Relaxed surfaces of NaBaWAlO6 (P4/nmm)

Miller indices refer to the conventional cell with roughly a = 5.5 Å, c = 7.8 Å. A slab's termination, or an adsorbate's site, needn't be the most stable one. Unless it was free, the lattice is the bulk crystal's, which may come from another functional.

A (001) slab (4 Al, 4 Ba, 4 Na, 24 O and 4 W atoms), relaxed in r2SCAN:
40
Lattice="5.4633 0 0 0 5.4633 0 0 0 31.4083" pbc="T T F"
O 1.366 1.366 7.832
Na 1.366 4.097 8.202
W 1.366 1.366 9.571
O 2.732 2.771 9.746
O 5.462 2.771 9.746
O 2.732 5.424 9.746
O 5.462 5.424 9.746
Al 4.097 4.097 10.028
O 1.366 1.366 11.813
Ba 4.097 1.366 11.774
Ba 1.366 4.097 11.818
O 4.097 4.097 11.841
Al 1.366 1.366 13.74
O 2.746 2.744 13.818
O 5.449 2.744 13.818
O 2.746 5.451 13.818
O 5.449 5.451 13.818
W 4.097 4.097 13.957
O 1.366 1.366 15.635
Na 4.097 1.366 15.694
Na 1.366 4.097 15.714
O 4.097 4.097 15.773
W 1.366 1.366 17.451
O 0.015 0.012 17.59
O 2.717 0.012 17.59
O 0.015 2.719 17.59
O 2.717 2.719 17.59
Al 4.097 4.097 17.668
O 1.366 1.366 19.567
Ba 4.097 1.366 19.59
Ba 1.366 4.097 19.634
O 4.097 4.097 19.596
Al 1.366 1.366 21.38
O 0.001 0.039 21.662
O 2.731 0.039 21.662
O 0.001 2.693 21.662
O 2.731 2.693 21.662
W 4.097 4.097 21.838
Na 4.097 1.366 23.207
O 4.097 4.097 23.576

A (001) slab (4 Al, 4 Ba, 4 Na, 24 O and 4 W atoms), relaxed in r2SCAN with the first 20 atoms held:
40
Lattice="5.4633 0 0 0 5.4633 0 0 0 29.373" pbc="T T F"
O 1.366 1.366 11.758
Na 4.097 1.366 11.797
Na 1.366 4.097 11.797
O 4.097 4.097 11.836
W 1.366 1.366 13.588
O 0.007 0.007 13.686
O 2.725 0.007 13.686
O 0.007 2.725 13.686
O 2.725 2.725 13.686
Al 4.097 4.097 13.708
O 1.366 1.366 15.665
Ba 4.097 1.366 15.68
Ba 1.366 4.097 15.68
O 4.097 4.097 15.694
Al 1.366 1.366 17.652
O 2.739 2.739 17.674
O 5.456 2.739 17.674
O 2.739 5.456 17.674
O 5.456 5.456 17.674
W 4.097 4.097 17.772
Ba 4.097 1.366 7.94
Ba 1.366 4.097 7.94
O 1.366 1.366 7.966
O 4.097 4.097 7.982
Al 1.366 1.366 9.855
O 2.739 2.739 9.9
O 5.456 2.739 9.9
O 2.739 5.456 9.9
O 5.456 5.456 9.9
W 4.097 4.097 9.999
O 1.366 1.366 19.538
O 4.097 4.097 19.614
Na 4.097 1.366 19.794
Na 1.366 4.097 19.794
W 1.366 1.366 21.326
Al 4.097 4.097 21.412
O 0.021 0.021 21.552
O 2.71 0.021 21.552
O 0.021 2.71 21.552
O 2.71 2.71 21.552

A (100) slab (4 Al, 4 Ba, 4 Na, 24 O and 4 W atoms), relaxed in r2SCAN:
40
Lattice="5.4633 0 0 0 7.7651 0 0 0 26.7123" pbc="T T F"
O 2.757 5.838 7.962
O 5.438 5.838 7.962
O 4.097 0.262 8.908
Ba 1.366 3.934 8.97
W 4.097 6.175 9.046
O 4.097 3.499 9.076
Na 1.366 7.547 9.409
Al 4.097 1.867 9.637
O 0.056 1.743 10.65
O 2.675 1.743 10.65
O 2.758 5.938 10.597
O 5.437 5.938 10.597
O 1.366 3.832 11.881
Ba 4.097 3.954 11.888
Al 1.366 5.842 11.887
Na 4.097 7.651 12.031
W 1.366 1.804 12.084
O 1.366 7.725 12.164
O 0.003 5.787 13.348
O 2.728 5.787 13.348
O 2.735 1.978 13.364
O 5.46 1.978 13.364
O 4.097 0.04 14.548
W 4.097 5.961 14.628
Na 1.366 0.114 14.682
Al 4.097 1.923 14.826
Ba 1.366 3.811 14.824
O 4.097 3.933 14.831
O 0.026 1.827 16.115
O 2.705 1.827 16.115
O 2.788 6.022 16.062
O 5.407 6.022 16.062
Al 1.366 5.898 17.076
Na 4.097 0.218 17.304
O 1.366 4.266 17.636
W 1.366 1.59 17.667
Ba 4.097 3.831 17.742
O 1.366 7.503 17.804
O 0.025 1.927 18.751
O 2.706 1.927 18.751

A (211) slab (10 Al, 10 Ba, 10 Na, 60 O and 10 W atoms), relaxed in r2SCAN with the first 40 atoms held:
100
Lattice="9.4944 0 0 -3.2071 10.474 0 0 0 28.6095" pbc="T T F"
Al 7.146 6.397 11.983
O -0.023 2.875 12.544
O -0.818 5.478 12.545
O 3.121 8.104 12.532
O 0.83 0.214 12.561
Na 5.565 0.222 12.557
O 4.81 2.816 12.564
Ba 3.961 5.459 12.557
O -1.541 8.06 12.576
W 0.678 4.58 13.094
W -0.678 9.669 13.185
O 3.23 0.9 13.735
O 7.891 0.959 13.715
O 2.377 3.56 13.718
Na 7.137 3.553 13.722
O 6.374 6.144 13.747
O 1.541 6.188 13.703
O 0.818 8.77 13.734
Ba 5.533 8.79 13.722
Al 4.002 2.585 14.314
Al 2.349 7.851 14.296
Ba 0.818 1.646 14.887
O 5.533 1.666 14.876
O 4.81 4.248 14.906
O -0.023 4.292 14.863
Na -0.786 6.883 14.887
O 3.973 6.876 14.892
O -1.541 9.477 14.894
O 3.121 9.536 14.875
W 7.029 0.767 15.425
W 5.672 5.856 15.515
O 7.891 2.376 16.034
O 1.541 7.62 16.046
O 5.521 10.222 16.048
O 3.23 2.332 16.078
Ba 2.389 4.977 16.053
O 7.169 4.958 16.064
O 6.374 7.561 16.065
Na 0.786 10.214 16.053
Al -0.795 4.039 16.626
O -1.457 7.491 7.531
O -1.16 5.069 8.439
O 1.299 5.935 8.675
W -0.455 6.685 8.73
Ba 5.748 5.765 8.774
O 6.263 3.137 9.085
O 4.94 8.469 9.127
O 0.283 8.633 9.181
Na 7.37 0.79 9.272
Al 2.418 5.27 9.863
Ba -2.287 9.427 9.923
O 3.771 4.115 9.979
Al 1.07 9.983 9.984
O 4.608 1.314 10.124
Na -0.861 3.592 10.136
O 2.698 9.489 10.142
O -0.027 1.406 10.247
O 3.243 6.743 10.26
O -1.401 6.805 10.32
W 5.63 2.918 10.744
W 4.074 8.379 10.727
Ba 2.308 2.137 11.251
O 6.326 4.671 11.251
O 1.466 4.809 11.309
O 7.049 1.972 11.362
O 5.628 7.307 11.393
O 4.878 9.926 11.433
O 0.056 9.963 11.43
Na 0.822 7.422 11.654
Al 8.771 1.146 11.911
Al -2.42 9.29 16.699
Na 5.529 3.014 16.955
O 1.472 0.51 17.177
O 6.295 0.473 17.18
O 0.723 3.129 17.217
O -0.698 8.464 17.248
O 4.885 5.627 17.301
O 0.025 5.765 17.359
Ba 4.043 8.299 17.358
W 2.277 2.057 17.883
W 0.721 7.518 17.865
O 7.752 3.631 18.289
O 3.108 3.693 18.35
O 6.377 9.03 18.363
O 3.653 0.947 18.467
Na 7.212 6.844 18.473
O 1.742 9.122 18.485
Al 5.281 0.453 18.626
O 2.58 6.321 18.63
Ba 8.638 1.009 18.686
Al 3.933 5.166 18.747
Na -1.02 9.646 19.337
O 6.068 1.803 19.429
O 1.411 1.967 19.483
O 0.087 7.299 19.524
Ba 0.603 4.671 19.836
W 6.805 3.75 19.879
O 5.052 4.501 19.934
O 7.51 5.367 20.17
O 7.808 2.945 21.079

A (102) slab (8 Al, 8 Ba, 8 Na, 48 O and 8 W atoms), relaxed in r2SCAN:
80
Lattice="5.4633 0 0 0 13.4047 0 0 0 28.553" pbc="T T F"
O 4.256 4.746 7.45
O 4.164 12.04 7.648
Ba 4.162 0.943 8.096
O 1.405 1.17 8.836
Na 4.197 7.911 8.835
O 1.445 7.636 8.892
Al 4.181 11.065 9.008
W 4.066 4.416 9.135
O 0.081 9.994 9.448
O 2.494 3.637 9.467
O 2.821 9.99 9.454
O 5.327 3.313 9.73
O 4.186 5.932 10.113
Ba 1.453 12.396 10.103
W 1.448 8.825 10.197
Al 1.414 2.186 10.285
O 4.189 12.315 10.354
Na 1.389 5.739 10.506
O 2.934 1.265 11.097
O 0.076 7.889 11.163
O 2.814 7.887 11.162
O 0.151 1.131 11.258
O 1.449 3.351 11.824
Al 4.174 6.769 11.916
O 1.443 10.144 11.91
W 4.182 0.162 11.999
Ba 4.171 10.118 11.995
Na 4.22 3.206 12.164
O 0.066 5.573 12.568
O 2.812 5.584 12.56
O 0.022 12.347 12.748
O 2.766 12.423 12.675
W 1.452 4.398 13.31
Al 1.432 11.299 13.431
Na 1.443 1.072 13.508
O 4.155 1.178 13.542
Ba 1.447 7.894 13.518
O 4.175 7.853 13.571
O 0.106 3.362 14.191
O 2.808 3.392 14.182
O 0.077 10.103 14.371
O 2.837 10.133 14.362
O 1.444 5.641 14.982
Ba 4.179 5.601 15.035
O 1.424 12.317 15.011
Na 4.174 12.422 15.045
Al 4.164 2.196 15.122
W 4.184 9.096 15.243
O 2.754 1.148 15.805
O 0.034 1.072 15.878
O 0.081 7.911 15.993
O 2.798 7.921 15.985
Na 1.489 10.289 16.389
Ba 1.439 3.377 16.558
O 4.174 3.35 16.643
Al 1.443 6.726 16.637
W 1.45 13.333 16.554
O 4.181 10.144 16.729
O 2.882 12.364 17.295
O 0.082 5.607 17.391
O 2.808 5.606 17.39
O 0.203 12.23 17.456
Na 4.12 7.756 18.047
O 1.457 1.18 18.199
Al 4.146 11.309 18.268
W 4.18 4.67 18.356
O 1.454 7.563 18.44
Ba 4.185 1.098 18.45
O 2.596 10.182 18.823
O 0.089 3.505 19.099
O 2.813 3.501 19.105
O 5.226 9.857 19.086
W 1.334 9.078 19.418
Al 1.45 2.429 19.545
Na 1.465 5.584 19.718
O 4.176 5.858 19.661
O 4.137 12.325 19.717
Ba 1.43 12.551 20.457
O 1.433 1.454 20.905
O 1.524 8.748 21.103
